Relaxed structures from a DFT study of a neutral N atom on C's site in H-covered 4H-SiC(000-1)

They can include metastable forms and reference structures, such as a clean host or a free molecule. Learned potentials proposed many of the starting structures, and made any amorphous part.

A slab (C59H24NSi60), relaxed in r2SCAN+rVV10 with the first 36 atoms held:
144
Lattice="10.6518 0 0 -5.3259 9.2247 0 0 0 25" pbc="T T F"
H 1.775 0 6
H 7.101 0 6
H -0.888 1.538 6
H 4.438 1.538 6
H 1.775 3.075 6
H 7.101 3.075 6
H -0.888 4.612 6
H 4.438 4.612 6
H -3.551 6.15 6
H 1.775 6.15 6
H -0.888 7.687 6
H 4.438 7.687 6
Si 1.775 0 7.49
Si 7.101 0 7.49
Si -0.888 1.538 7.49
Si 4.438 1.538 7.49
Si 1.775 3.075 7.49
Si 7.101 3.075 7.49
Si -0.888 4.612 7.49
Si 4.438 4.612 7.49
Si -3.551 6.15 7.49
Si 1.775 6.15 7.49
Si -0.888 7.687 7.49
Si 4.438 7.687 7.49
C 3.551 0 8.117
C 8.877 0 8.117
C 0.888 1.538 8.117
C 6.213 1.538 8.117
C -1.775 3.075 8.117
C 3.551 3.075 8.117
C 0.888 4.612 8.117
C 6.213 4.612 8.117
C -1.775 6.15 8.117
C 3.551 6.15 8.117
C -4.438 7.687 8.117
C 0.888 7.687 8.117
Si 3.551 0.001 10
Si 8.877 0.001 10
Si 0.888 1.538 10
Si 6.215 1.538 10
Si -1.775 3.076 10.001
Si 3.551 3.076 9.999
Si 0.888 4.614 10
Si 6.215 4.614 10
Si -1.775 6.151 10
Si 3.551 6.152 10
Si -4.438 7.689 10
Si 0.888 7.688 10.001
C 0 0.001 10.628
C 5.327 0.002 10.631
C 2.664 1.539 10.628
C 7.99 1.539 10.628
C 0.001 3.077 10.631
C 5.327 3.076 10.626
C -2.662 4.614 10.63
C 2.664 4.614 10.626
C 0 6.152 10.628
C 5.327 6.151 10.631
C -2.662 7.688 10.628
C 2.664 7.689 10.63
Si 2.659 1.53 12.516
Si 7.989 1.538 12.514
Si -0.003 3.071 12.522
Si 5.329 3.075 12.51
Si 2.661 4.615 12.51
Si 7.987 4.607 12.519
Si 5.324 6.146 12.522
Si 0 6.151 12.514
Si -2.665 7.687 12.515
Si 2.659 7.683 12.519
Si -5.325 9.223 12.515
Si -0.002 9.22 12.522
C 3.549 3.072 13.146
C 0.886 1.533 13.153
C 6.212 1.535 13.151
C 8.875 3.071 13.155
C 0.887 4.61 13.151
C 6.212 4.608 13.152
C -1.777 6.147 13.155
C 3.548 6.146 13.152
C 0.885 7.684 13.155
C 6.212 7.684 13.154
C -1.778 9.222 13.153
C 3.549 9.222 13.155
Si 0.881 1.528 15.023
Si 6.216 1.529 15.025
Si -1.772 3.071 15.03
Si 3.546 3.067 15.014
Si 0.879 4.61 15.025
Si 6.219 4.61 15.023
Si -1.78 6.142 15.035
Si 3.546 6.153 15.023
Si 0.883 7.689 15.03
Si 6.206 7.675 15.031
Si -1.78 9.215 15.023
Si 3.546 9.217 15.035
C 4.433 1.536 15.665
C 9.763 1.53 15.672
C 1.777 3.07 15.665
C 7.099 3.068 15.666
C -0.888 4.608 15.675
C 4.431 4.6 15.662
C 1.77 6.144 15.666
C 7.097 6.142 15.675
C -0.894 7.682 15.672
C 4.433 7.68 15.675
C -3.556 9.216 15.666
C 1.771 9.222 15.675
Si 4.453 1.503 17.518
Si 1.739 3.071 17.518
Si 7.105 3.07 17.548
Si 4.453 4.638 17.515
Si 1.769 6.151 17.548
Si -3.557 9.214 17.549
Si 9.764 1.533 17.557
Si -0.887 4.608 17.56
Si 7.097 6.144 17.559
Si -0.891 7.685 17.557
Si 4.435 7.681 17.559
Si 1.771 9.223 17.56
N 3.548 3.071 18.071
C 3.542 0.019 18.159
C 0.908 1.54 18.159
C 6.194 1.551 18.164
C 8.876 3.071 18.161
C 0.909 4.602 18.164
C 6.194 4.591 18.159
C -1.778 6.146 18.172
C 3.542 6.122 18.159
C 0.884 7.684 18.161
C 6.211 7.682 18.165
C 3.549 9.221 18.172
H 3.55 3.074 19.108
H 3.548 0.018 19.259
H 0.905 1.545 19.259
H 6.191 1.547 19.264
H 8.868 3.069 19.262
H 0.907 4.597 19.264
H 6.189 4.596 19.259
H -1.778 6.148 19.273
H 3.549 6.12 19.259
H -4.437 7.689 19.266
H 0.886 7.677 19.262
H 3.55 9.222 19.273

A slab (C59H24NSi60), relaxed in r2SCAN+rVV10 with the first 36 atoms held:
144
Lattice="10.6518 0 0 -5.3259 9.2247 0 0 0 25" pbc="T T F"
H 1.775 0 6
H 7.101 0 6
H -0.888 1.538 6
H 4.438 1.538 6
H 1.775 3.075 6
H 7.101 3.075 6
H -0.888 4.612 6
H 4.438 4.612 6
H -3.551 6.15 6
H 1.775 6.15 6
H -0.888 7.687 6
H 4.438 7.687 6
Si 1.775 0 7.49
Si 7.101 0 7.49
Si -0.888 1.538 7.49
Si 4.438 1.538 7.49
Si 1.775 3.075 7.49
Si 7.101 3.075 7.49
Si -0.888 4.612 7.49
Si 4.438 4.612 7.49
Si -3.551 6.15 7.49
Si 1.775 6.15 7.49
Si -0.888 7.687 7.49
Si 4.438 7.687 7.49
C 3.551 0 8.117
C 8.877 0 8.117
C 0.888 1.538 8.117
C 6.213 1.538 8.117
C -1.775 3.075 8.117
C 3.551 3.075 8.117
C 0.888 4.612 8.117
C 6.213 4.612 8.117
C -1.775 6.15 8.117
C 3.551 6.15 8.117
C -4.438 7.687 8.117
C 0.888 7.687 8.117
Si 3.551 0 10
Si 8.876 0.001 10.002
Si 0.887 1.538 9.999
Si 6.214 1.538 10.001
Si -1.776 3.075 10.001
Si 3.551 3.076 10.001
Si 0.889 4.612 10.002
Si 6.214 4.614 9.999
Si 3.551 6.149 10.001
Si -1.774 6.151 10.002
Si -4.437 7.689 10.002
Si 0.889 7.686 9.999
C 0 0.001 10.628
C 5.327 0 10.626
C 2.663 1.538 10.626
C 7.987 1.538 10.635
C 0 3.075 10.625
C 5.327 3.076 10.629
C -2.663 4.614 10.625
C 2.665 4.611 10.635
C 0.001 6.15 10.628
C 5.327 6.15 10.625
C -2.661 7.691 10.636
C 2.663 7.687 10.625
Si 5.327 0 12.508
Si 2.663 1.538 12.508
Si 7.987 1.531 12.53
Si -0.003 3.077 12.511
Si 5.322 3.068 12.515
Si -2.659 4.613 12.511
Si 2.659 4.607 12.53
Si -0.004 6.139 12.517
Si 5.325 6.154 12.511
Si -2.666 7.682 12.532
Si 2.667 7.685 12.511
Si 5.32 9.216 12.517
C 0.885 1.533 13.147
C 8.873 3.072 13.15
C 0.885 4.605 13.15
C 6.212 4.609 13.147
C -1.776 6.146 13.15
C 3.551 6.145 13.15
C 0.886 7.682 13.147
C 6.211 7.684 13.15
C 3.547 9.218 13.15
C 3.556 0.008 13.157
C 6.199 1.532 13.156
C 3.554 3.059 13.156
Si 8.872 0.003 15.021
Si 0.876 1.529 15.023
Si 6.253 1.538 15.007
Si 3.533 3.108 15.007
Si 8.869 3.061 15.024
Si 0.894 4.609 15.021
Si 6.214 4.611 15.023
Si 3.544 6.135 15.024
Si -1.778 6.153 15.021
Si -4.433 7.686 15.021
Si 0.887 7.672 15.023
Si -1.801 9.179 15.011
N 4.434 1.529 15.647
C 1.78 0.01 15.666
C 9.761 1.532 15.667
C 1.782 3.053 15.661
C 7.084 3.071 15.666
C -0.891 4.605 15.66
C 4.445 4.594 15.666
C 1.773 6.143 15.667
C 7.099 6.144 15.663
C -0.88 7.695 15.666
C 4.435 7.68 15.66
C 1.754 9.219 15.661
Si 4.435 1.53 17.508
Si 1.765 3.065 17.546
Si 7.1 3.078 17.55
Si -0.891 4.605 17.546
Si 4.443 4.612 17.55
Si 7.099 6.145 17.549
Si -0.883 7.676 17.55
Si 4.435 7.68 17.546
Si 1.773 9.21 17.546
Si 9.76 1.532 17.553
Si 1.774 6.143 17.553
Si -3.561 9.223 17.55
C 3.555 0.005 18.108
C 6.197 1.531 18.103
C 3.555 3.057 18.103
C 0.887 4.603 18.149
C -1.776 6.146 18.149
C 6.212 7.683 18.149
C 3.545 9.218 18.149
C 0.884 1.532 18.16
C 8.871 3.069 18.153
C 6.212 4.608 18.161
C 3.55 6.141 18.153
C 0.886 7.68 18.16
H 3.586 0.06 19.209
H 6.132 1.529 19.203
H 3.586 2.999 19.203
H 0.885 4.597 19.25
H -1.774 6.145 19.25
H 6.21 7.685 19.25
H 3.54 9.214 19.25
H 0.88 1.534 19.262
H 8.869 3.073 19.254
H 6.215 4.613 19.262
H 3.554 6.142 19.254
H 0.89 7.678 19.262

A slab (C59H24NSi60, net moment 1 μB), relaxed in r2SCAN+rVV10 with the first 36 atoms held:
144
Lattice="10.6518 0 0 -5.3259 9.2247 0 0 0 25" pbc="T T F"
H 1.775 0 6
H 7.101 0 6
H -0.888 1.538 6
H 4.438 1.538 6
H 1.775 3.075 6
H 7.101 3.075 6
H -0.888 4.612 6
H 4.438 4.612 6
H -3.551 6.15 6
H 1.775 6.15 6
H -0.888 7.687 6
H 4.438 7.687 6
Si 1.775 0 7.49
Si 7.101 0 7.49
Si -0.888 1.538 7.49
Si 4.438 1.538 7.49
Si 1.775 3.075 7.49
Si 7.101 3.075 7.49
Si -0.888 4.612 7.49
Si 4.438 4.612 7.49
Si -3.551 6.15 7.49
Si 1.775 6.15 7.49
Si -0.888 7.687 7.49
Si 4.438 7.687 7.49
C 3.551 0 8.117
C 8.877 0 8.117
C 0.888 1.538 8.117
C 6.213 1.538 8.117
C -1.775 3.075 8.117
C 3.551 3.075 8.117
C 0.888 4.612 8.117
C 6.213 4.612 8.117
C -1.775 6.15 8.117
C 3.551 6.15 8.117
C -4.438 7.687 8.117
C 0.888 7.687 8.117
Si 3.55 0 10
Si 8.876 0 10.001
Si 0.887 1.537 10.001
Si 6.214 1.537 10
Si -1.775 3.075 10.001
Si 3.55 3.075 10
Si 0.887 4.612 10.001
Si 6.214 4.613 10.001
Si -1.775 6.15 10.001
Si 3.551 6.15 10.001
Si -4.438 7.687 10.001
Si 0.888 7.686 10.001
C -0.001 0 10.63
C 5.326 -0.001 10.625
C 2.662 1.537 10.625
C 7.989 1.537 10.627
C -0.001 3.075 10.63
C 5.326 3.075 10.625
C -2.663 4.613 10.63
C 2.663 4.613 10.627
C 0 6.149 10.63
C 5.326 6.15 10.63
C -2.663 7.687 10.627
C 2.663 7.687 10.63
Si 5.326 0 12.513
Si 10.65 0.001 12.521
Si 2.663 1.537 12.513
Si 7.987 1.537 12.516
Si -0.002 3.074 12.521
Si 5.326 3.075 12.513
Si -2.663 4.614 12.521
Si 2.664 4.611 12.516
Si 0.001 6.149 12.521
Si 5.327 6.151 12.521
Si -2.662 7.689 12.516
Si 2.663 7.686 12.521
C 3.55 -0.001 13.148
C 6.214 1.537 13.148
C 3.55 3.076 13.148
C 8.872 0 13.154
C 0.888 1.537 13.154
C 8.872 3.074 13.154
C 0.89 4.609 13.154
C 6.213 4.612 13.154
C 3.552 6.146 13.154
C -1.774 6.154 13.154
C -4.436 7.691 13.154
C 0.888 7.687 13.154
Si 3.572 0.038 15.03
Si 8.863 0.005 15.037
Si 0.89 1.537 15.038
Si 6.17 1.537 15.03
Si 3.572 3.037 15.03
Si 8.863 3.07 15.037
Si 0.899 4.604 15.037
Si 6.212 4.61 15.038
Si 3.553 6.136 15.037
Si -1.773 6.164 15.037
Si -4.427 7.696 15.037
Si 0.886 7.689 15.038
N 4.438 1.537 15.484
C 1.805 0.019 15.673
C 7.07 0.016 15.673
C -0.889 1.537 15.664
C 1.805 3.056 15.673
C 7.07 3.059 15.673
C -0.888 4.612 15.659
C 4.44 4.577 15.673
C 1.776 6.149 15.664
C -3.55 6.151 15.664
C -0.886 7.723 15.673
C 4.438 7.687 15.659
Si -0.888 4.612 17.55
Si 4.438 7.687 17.55
Si 1.788 0.009 17.566
Si 7.086 0.007 17.566
Si 9.762 1.537 17.555
Si 1.788 3.065 17.566
Si 7.086 3.068 17.566
Si 4.44 4.596 17.566
Si 1.776 6.148 17.555
Si -3.55 6.151 17.555
Si -0.886 7.703 17.566
C 8.874 3.077 18.141
C 0.887 4.609 18.141
C 3.554 6.149 18.141
C -1.772 6.151 18.141
C -4.439 7.691 18.141
C 3.548 9.222 18.141
C 0.886 1.537 18.153
C 6.214 4.614 18.153
C 0.889 7.686 18.153
C 6.291 1.537 18.303
C 3.512 3.142 18.303
C -1.814 9.158 18.303
Si 4.438 1.537 18.638
H -1.779 3.082 19.242
H 0.883 4.605 19.242
H -1.767 6.149 19.242
H 3.559 6.15 19.242
H -4.443 7.694 19.242
H 3.547 9.217 19.242
H 0.885 1.537 19.254
H 6.72 1.537 19.32
H 3.297 3.513 19.32
H 6.215 4.614 19.254
H 0.889 7.685 19.254
H -2.028 8.786 19.32

A slab (C59H24NSi60), relaxed in r2SCAN+rVV10 with the first 36 atoms held:
144
Lattice="10.6518 0 0 -5.3259 9.2247 0 0 0 25" pbc="T T F"
H 1.775 0 6
H 7.101 0 6
H -0.888 1.538 6
H 4.438 1.538 6
H 1.775 3.075 6
H 7.101 3.075 6
H -0.888 4.612 6
H 4.438 4.612 6
H -3.551 6.15 6
H 1.775 6.15 6
H -0.888 7.687 6
H 4.438 7.687 6
Si 1.775 0 7.49
Si 7.101 0 7.49
Si -0.888 1.538 7.49
Si 4.438 1.538 7.49
Si 1.775 3.075 7.49
Si 7.101 3.075 7.49
Si -0.888 4.612 7.49
Si 4.438 4.612 7.49
Si -3.551 6.15 7.49
Si 1.775 6.15 7.49
Si -0.888 7.687 7.49
Si 4.438 7.687 7.49
C 3.551 0 8.117
C 8.877 0 8.117
C 0.888 1.538 8.117
C 6.213 1.538 8.117
C -1.775 3.075 8.117
C 3.551 3.075 8.117
C 0.888 4.612 8.117
C 6.213 4.612 8.117
C -1.775 6.15 8.117
C 3.551 6.15 8.117
C -4.438 7.687 8.117
C 0.888 7.687 8.117
Si 8.877 0.001 10
Si 0.885 1.54 10.001
Si 6.215 1.534 10
Si 3.551 3.076 9.992
Si 8.874 3.076 10
Si 0.884 4.612 10
Si 6.215 4.618 10.001
Si -1.775 6.151 10
Si 3.555 6.154 10.001
Si -4.436 7.691 10
Si 0.89 7.686 10
Si -1.771 9.224 10.001
C 0.001 0.004 10.626
C 5.328 0 10.632
C 2.67 1.549 10.64
C 7.987 1.538 10.626
C -0.001 3.076 10.632
C 5.316 3.076 10.635
C -2.664 4.614 10.628
C 2.669 4.605 10.635
C 0.002 6.149 10.626
C 5.328 6.153 10.632
C -2.661 7.69 10.626
C 2.665 7.687 10.628
Si 0.007 0.002 12.511
Si 2.644 1.504 12.513
Si 7.984 1.544 12.512
Si -0.007 3.07 12.525
Si 5.355 3.078 12.504
Si 2.651 4.639 12.504
Si 7.982 4.601 12.517
Si 0.008 6.149 12.512
Si 5.326 6.15 12.526
Si -2.665 7.694 12.511
Si 2.657 7.676 12.517
Si 0 9.216 12.525
C 8.873 3.071 13.15
C -1.777 6.147 13.148
C -4.439 7.687 13.149
C 0.886 7.682 13.15
C 3.549 9.222 13.148
C 3.553 0.009 13.151
C 0.894 1.544 13.151
C 6.195 1.541 13.15
N 3.549 3.072 13.154
C 0.9 4.599 13.15
C 6.198 4.604 13.152
C 3.551 6.132 13.151
Si 0.882 1.535 15.029
Si 6.212 1.528 15.031
Si -1.771 3.072 15.028
Si 0.88 4.606 15.031
Si 6.215 4.614 15.029
Si -1.779 6.144 15.032
Si 3.551 6.152 15.029
Si 0.883 7.69 15.028
Si 6.207 7.677 15.029
Si -1.774 9.219 15.03
Si 3.547 9.218 15.032
Si 3.546 3.067 15.051
C 4.432 1.541 15.647
C 1.781 3.071 15.647
C 4.43 4.598 15.641
C 9.761 1.531 15.661
C 7.098 3.07 15.656
C -0.89 4.609 15.663
C 1.772 6.145 15.656
C 7.1 6.145 15.664
C -0.892 7.681 15.661
C 4.435 7.684 15.664
C -3.554 9.219 15.655
C 1.774 9.222 15.663
Si 4.435 1.537 17.547
Si 1.777 3.072 17.547
Si 7.1 3.071 17.545
Si 4.434 4.604 17.543
Si 1.772 6.146 17.545
Si -3.554 9.22 17.545
Si 9.76 1.532 17.551
Si -0.89 4.61 17.553
Si 7.1 6.147 17.553
Si -0.891 7.681 17.551
Si 4.436 7.685 17.553
Si 1.774 9.221 17.553
C 0.887 1.535 18.14
C 6.209 1.535 18.143
C 8.873 3.071 18.147
C 0.888 4.607 18.143
C 6.208 4.607 18.139
C 3.549 6.143 18.139
C 0.886 7.683 18.147
C 6.212 7.684 18.149
C -1.777 9.223 18.14
C 3.549 3.071 18.15
C -1.777 6.146 18.156
C 3.548 9.221 18.156
H 3.55 0.005 19.241
H 0.893 1.539 19.241
H 6.203 1.538 19.244
H 8.87 3.07 19.248
H 0.894 4.603 19.244
H 6.199 4.604 19.24
H 3.551 6.132 19.24
H 0.887 7.679 19.248
H 3.55 3.073 19.252
H -1.777 6.146 19.257
H -4.437 7.689 19.25
H 3.548 9.222 19.257

A slab (C59H23NSi60), relaxed in r2SCAN+rVV10 with the first 36 atoms held:
143
Lattice="10.6518 0 0 -5.3259 9.2247 0 0 0 25" pbc="T T F"
H 1.775 0 6
H 7.101 0 6
H -0.888 1.538 6
H 4.438 1.538 6
H 1.775 3.075 6
H 7.101 3.075 6
H -0.888 4.612 6
H 4.438 4.612 6
H -3.551 6.15 6
H 1.775 6.15 6
H -0.888 7.687 6
H 4.438 7.687 6
Si 1.775 0 7.49
Si 7.101 0 7.49
Si -0.888 1.538 7.49
Si 4.438 1.538 7.49
Si 1.775 3.075 7.49
Si 7.101 3.075 7.49
Si -0.888 4.612 7.49
Si 4.438 4.612 7.49
Si -3.551 6.15 7.49
Si 1.775 6.15 7.49
Si -0.888 7.687 7.49
Si 4.438 7.687 7.49
C 3.551 0 8.117
C 8.877 0 8.117
C 0.888 1.538 8.117
C 6.213 1.538 8.117
C -1.775 3.075 8.117
C 3.551 3.075 8.117
C 0.888 4.612 8.117
C 6.213 4.612 8.117
C -1.775 6.15 8.117
C 3.551 6.15 8.117
C -4.438 7.687 8.117
C 0.888 7.687 8.117
Si 3.55 0 10.001
Si 8.876 0 10.001
Si 0.887 1.537 10.001
Si 6.214 1.537 10.001
Si -1.775 3.075 10.001
Si 3.55 3.075 10
Si 0.888 4.613 10.001
Si 6.214 4.612 10.001
Si -1.775 6.15 10.001
Si 3.551 6.15 10.001
Si -4.438 7.687 10.001
Si 0.887 7.688 10.001
C 0 -0.001 10.628
C 5.326 0 10.628
C 2.663 1.537 10.626
C 7.989 1.537 10.628
C 0 3.075 10.628
C 5.326 3.075 10.627
C -2.662 4.612 10.628
C 2.663 4.613 10.626
C 5.326 6.15 10.628
C 0 6.15 10.628
C -2.663 7.687 10.628
C 2.663 7.688 10.628
Si 0 -0.001 12.519
Si 5.326 0.001 12.518
Si 2.663 1.537 12.516
Si 7.99 1.538 12.519
Si 0 3.075 12.518
Si 5.327 3.075 12.516
Si -2.662 4.612 12.519
Si 2.663 4.613 12.516
Si 5.326 6.149 12.518
Si 0 6.151 12.519
Si -2.663 7.687 12.519
Si 2.662 7.688 12.519
C 3.55 3.075 13.146
C 3.55 -0.001 13.15
C 8.876 0 13.155
C 0.887 1.537 13.15
C 6.214 1.538 13.15
C -1.774 3.075 13.154
C 0.888 4.613 13.151
C 6.214 4.612 13.15
C -1.775 6.15 13.155
C 3.55 6.15 13.151
C 0.887 7.688 13.154
C 6.213 7.686 13.154
Si 3.551 0.001 15.033
Si 8.876 0 15.04
Si 0.888 1.538 15.033
Si 6.213 1.538 15.033
Si -1.774 3.075 15.037
Si 3.55 3.075 15.027
Si 0.888 4.612 15.033
Si 6.213 4.612 15.033
Si -1.775 6.15 15.04
Si 3.551 6.149 15.033
Si 0.887 7.689 15.037
Si 6.213 7.686 15.037
C 1.775 -0.001 15.665
C 7.1 0.002 15.669
C -0.885 1.537 15.669
C 4.439 1.536 15.657
C 1.773 3.075 15.657
C 7.102 3.075 15.665
C -0.885 4.613 15.669
C 4.439 4.614 15.658
C 7.1 6.148 15.668
C 1.775 6.151 15.665
C -0.889 7.689 15.669
C 4.437 7.685 15.669
Si 4.41 1.586 17.548
Si 1.831 3.075 17.548
Si 4.41 4.564 17.548
Si 7.09 0.011 17.559
Si -0.872 1.542 17.559
Si 7.102 3.075 17.555
Si -0.872 4.608 17.559
Si 7.089 6.138 17.559
Si 1.775 6.151 17.555
Si -0.892 7.703 17.559
Si 4.434 7.672 17.559
Si -3.551 9.224 17.555
N 3.551 3.075 18.011
C 3.547 0.035 18.153
C 8.876 0 18.156
C 0.92 1.552 18.153
C 6.185 1.558 18.153
C -1.772 3.075 18.156
C 0.92 4.598 18.153
C 6.185 4.592 18.153
C -1.775 6.15 18.156
C 3.547 6.115 18.153
C 0.886 7.69 18.156
C 6.212 7.684 18.156
H 3.545 0.035 19.254
H 8.876 0 19.257
H 0.921 1.55 19.254
H 6.185 1.56 19.254
H -1.774 3.075 19.257
H 0.921 4.6 19.254
H 6.186 4.59 19.254
H -1.775 6.15 19.257
H 3.545 6.115 19.254
H 0.887 7.688 19.257
H 6.213 7.687 19.257
